Relaxed structures: Fd-3m Bi2Ru2O7(111) on P6/mmm LaGa2(0001)

1 cell of Bi2Ru2O7(111) on 3 of LaGa2(0001), with [1-10] along [1-100]; the film is strained by +2.2% and +2.2% in the plane and −1.2% along its normal. The learned potential PET-MAD placed the film on the substrate, for up to three pairs of terminations. DFT then relaxed up to 6 Å on each side of the interface, with the rest of the substrate held and the rest of the film rigid, and the same atoms of each slab alone.

The interface (8 Bi, 18 Ga, 9 La, 28 O and 8 Ru atoms), relaxed in r2SCAN+rVV10:
71
Lattice="0 7.4186 0 -6.4247 -3.7093 0 0 0 35.84" pbc="T T F"
Ga -6.423 -1.245 6.533
Ga -6.422 1.227 6.534
Ga -2.139 1.227 6.534
Ga -4.281 2.464 6.533
Ga -4.281 4.937 6.534
Ga -2.139 6.173 6.533
La -4.277 -0.001 8.43
La -6.418 3.708 8.43
La -2.135 3.708 8.43
Ga -4.283 -2.473 10.598
Ga -2.142 -1.236 10.598
Ga -2.142 1.236 10.598
Ga -4.283 2.473 10.598
Ga 0 2.473 10.598
Ga 0 4.946 10.598
La -6.4 3.712 12.847
La -4.284 -0.034 12.871
La -2.161 3.743 12.885
Ga -2.102 -1.202 14.818
Ga -4.286 2.416 14.797
Ga -0.031 2.514 14.768
Ga -2.128 1.25 14.941
Ga -6.402 1.283 15.076
Ga -4.298 4.91 15.187
O -4.333 4.708 17.143
La -2.029 3.79 17.432
La -4.069 -0.286 17.6
La -0.28 0.464 17.584
O -6.31 -0.83 18.074
O -2.42 1.562 18.334
O -2.022 6.093 18.345
Ru -2.269 0.152 19.876
Bi -0.087 5.568 20.317
Bi -0.193 2.347 20.462
Bi -3.04 3.83 20.535
O -5.206 3.534 20.932
O -5.135 0.221 21.11
O -2.401 -1.358 21.193
O -2.518 1.675 21.193
O -0.277 5.433 22.635
O -0.293 2.388 22.743
O -2.876 3.892 22.659
Ru -5.417 0.198 23.13
Bi -5.501 3.73 23.122
Ru -2.242 1.977 23.184
Ru -2.21 5.784 23.152
O -4.181 1.677 23.517
O -4.123 -1.262 23.607
O -1.585 0.165 23.555
O -2.047 5.338 25.043
O -5.834 0.108 25.054
O -1.997 2.378 25.072
O -5.459 3.934 25.509
Bi -4.365 -1.552 25.838
Ru -1.153 3.89 26.055
Bi -1.168 0.27 26.177
Bi -4.329 2.109 26.251
O -0.277 2.359 27.006
O -2.897 3.865 27.02
O -0.236 5.454 26.964
O -3.363 0.163 27.207
O -0.656 0.219 28.511
O -4.582 2.474 28.532
Ru -0.112 5.762 28.848
O -4.57 -2.002 28.92
Ru -0.154 2.108 28.903
Ru -3.167 3.912 28.914
Bi -3.587 -0.085 29.273
O -5.844 0.228 29.261
O -1.893 2.618 29.325
O -1.988 5.428 29.259

The strained slab of Fd-3m Bi2Ru2O7(111) alone (8 Bi, 28 O and 8 Ru atoms), relaxed in r2SCAN+rVV10:
44
Lattice="0 7.4186 0 -6.4247 -3.7093 0 0 0 24" pbc="T T F"
O -1.66 0.461 6.915
O -4.187 1.653 6.894
O -3.956 -1.225 7.057
O -1.424 3.963 7.365
Bi -0.531 6.116 7.403
Ru -3.425 0.423 7.857
Bi -0.381 2.165 8.101
Bi -3.347 4.325 8.14
O -5.914 3.741 8.716
O -2.242 -1.291 8.905
O -2.417 1.655 9.011
O -4.836 0.178 9.091
O -0.275 2.417 10.397
O -2.755 3.935 10.444
O -0.231 5.41 10.653
Ru -5.362 0.214 10.893
Ru -2.219 2.064 10.929
Bi -5.639 3.673 10.851
Ru -2.145 5.746 10.947
O -4.103 1.666 11.332
O -4.068 -1.247 11.38
O -1.489 0.195 11.354
O -5.819 0.136 12.822
O -1.981 2.407 12.839
O -2.031 5.366 12.811
O -5.443 3.962 13.277
Bi -4.349 -1.524 13.606
Ru -1.137 3.918 13.823
Bi -1.152 0.299 13.945
Bi -4.312 2.137 14.019
O -0.22 5.482 14.732
O -0.262 2.387 14.774
O -2.881 3.894 14.788
O -3.347 0.191 14.975
O -0.64 0.247 16.279
O -4.566 2.502 16.299
Ru -0.096 5.791 16.616
O -4.554 -1.974 16.688
Ru -0.138 2.136 16.671
Ru -3.151 3.941 16.682
Bi -3.571 -0.056 17.041
O -5.828 0.256 17.029
O -1.972 5.456 17.027
O -1.877 2.647 17.093

The interface (8 Bi, 18 Ga, 9 La, 28 O and 8 Ru atoms), relaxed in r2SCAN+rVV10:
71
Lattice="0 7.4186 0 -6.4247 -3.7093 0 0 0 35.84" pbc="T T F"
Ga -6.423 -1.245 6.5
Ga -6.422 1.227 6.501
Ga -2.139 1.227 6.501
Ga -4.281 2.464 6.5
Ga -4.281 4.937 6.501
Ga -2.139 6.173 6.5
La -4.277 -0.001 8.397
La -6.418 3.708 8.397
La -2.135 3.708 8.397
Ga -4.283 -2.473 10.566
Ga -2.142 -1.236 10.566
Ga -2.142 1.236 10.566
Ga -4.283 2.473 10.566
Ga 0 2.473 10.566
Ga 0 4.946 10.566
La -4.287 -0.012 12.808
La -6.419 3.706 12.816
La -2.151 3.737 12.83
Ga -2.167 1.257 14.818
Ga -6.387 1.26 14.9
Ga -0.004 2.472 14.907
Ga -2.16 -1.243 15.013
Ga -4.294 4.904 15.039
Ga -4.269 2.463 15.259
La -4.326 -0.289 17.43
La -0.374 0.136 17.363
La -1.521 3.913 17.631
O -2.412 0.567 18.198
O -0.149 2.343 18.77
O -0.223 5.723 18.879
Ru -5.387 0.408 19.576
Bi -4.623 3.913 19.566
O -2.561 4.055 19.579
Ru -2.062 -0.954 19.653
Ru -2.036 1.786 19.774
O -4.022 -1.04 20.074
O -4.017 1.827 20.136
O -5.739 0.452 21.546
O -1.88 5.725 21.547
O -1.715 2.518 21.573
O -5.145 4.093 21.552
Bi -3.955 -1.51 22.443
Ru -1.003 4.126 22.508
Bi -0.94 0.634 22.629
Bi -4.381 2.182 22.682
O -3.064 0.411 23.161
O -2.702 4.16 23.537
O -0.084 5.602 23.537
O -0.21 2.679 23.592
O -0.576 0.456 24.991
O -4.471 2.724 24.982
O -4.412 -1.748 25.075
Ru -6.374 -1.406 25.486
Bi -3.225 0.141 25.549
Ru -6.358 2.341 25.466
Ru -3.134 4.127 25.462
O -1.895 5.667 25.91
O -5.685 0.459 25.969
O -1.822 2.735 25.964
O -6.069 2.686 27.338
O -6.203 -1.867 27.362
O -3.61 4.21 27.383
O -3.244 0.287 27.734
Bi -1.797 2.154 28.327
Bi -5.399 0.773 28.382
Ru -5.369 4.099 28.54
Bi -2.489 5.706 28.569
O -1.062 4.034 29.084
O -0.56 0.533 29.409
O -4.555 2.634 29.37
O -4.452 -1.922 29.455

The strained slab of Fd-3m Bi2Ru2O7(111) alone (8 Bi, 28 O and 8 Ru atoms), relaxed in r2SCAN+rVV10:
44
Lattice="0 7.4186 0 -6.4247 -3.7093 0 0 0 24" pbc="T T F"
O -0.199 2.776 7.018
O -2.558 4.257 6.969
O -0.188 5.762 6.968
Bi -5.723 -3.163 7.055
Ru -5.366 0.562 7.415
Ru -2.139 2.486 7.373
Ru -2.092 6 7.386
O -1.449 0.537 7.543
O -4.008 1.943 7.569
O -4.036 -0.94 7.776
O -5.386 4.237 9.117
O -5.699 0.504 9.273
O -1.962 2.71 9.252
O -1.965 5.726 9.252
Bi -4.285 -1.295 10.007
Ru -1.071 4.228 10.2
Bi -1.013 0.569 10.345
Bi -4.251 2.444 10.309
O -3.214 0.536 10.786
O -0.214 2.69 11.189
O -2.79 4.133 11.197
O -0.204 5.773 11.188
O -0.626 0.521 12.631
O -4.522 2.788 12.623
O -4.462 -1.683 12.716
Ru -6.408 2.406 13.106
Ru 0 2.368 13.127
Ru -3.185 4.192 13.103
Bi -3.275 0.206 13.19
O -5.736 0.524 13.61
O -1.872 2.8 13.604
O -1.946 5.732 13.551
O -6.253 -1.802 15.002
O -6.12 2.751 14.979
O -3.66 4.275 15.023
O -3.295 0.352 15.375
Bi -5.449 0.838 16.023
Bi -1.848 2.219 15.968
Ru -5.42 4.164 16.181
Bi -2.539 5.771 16.209
O -1.112 4.099 16.725
O -0.61 0.598 17.05
O -4.606 2.699 17.011
O -4.503 -1.857 17.096
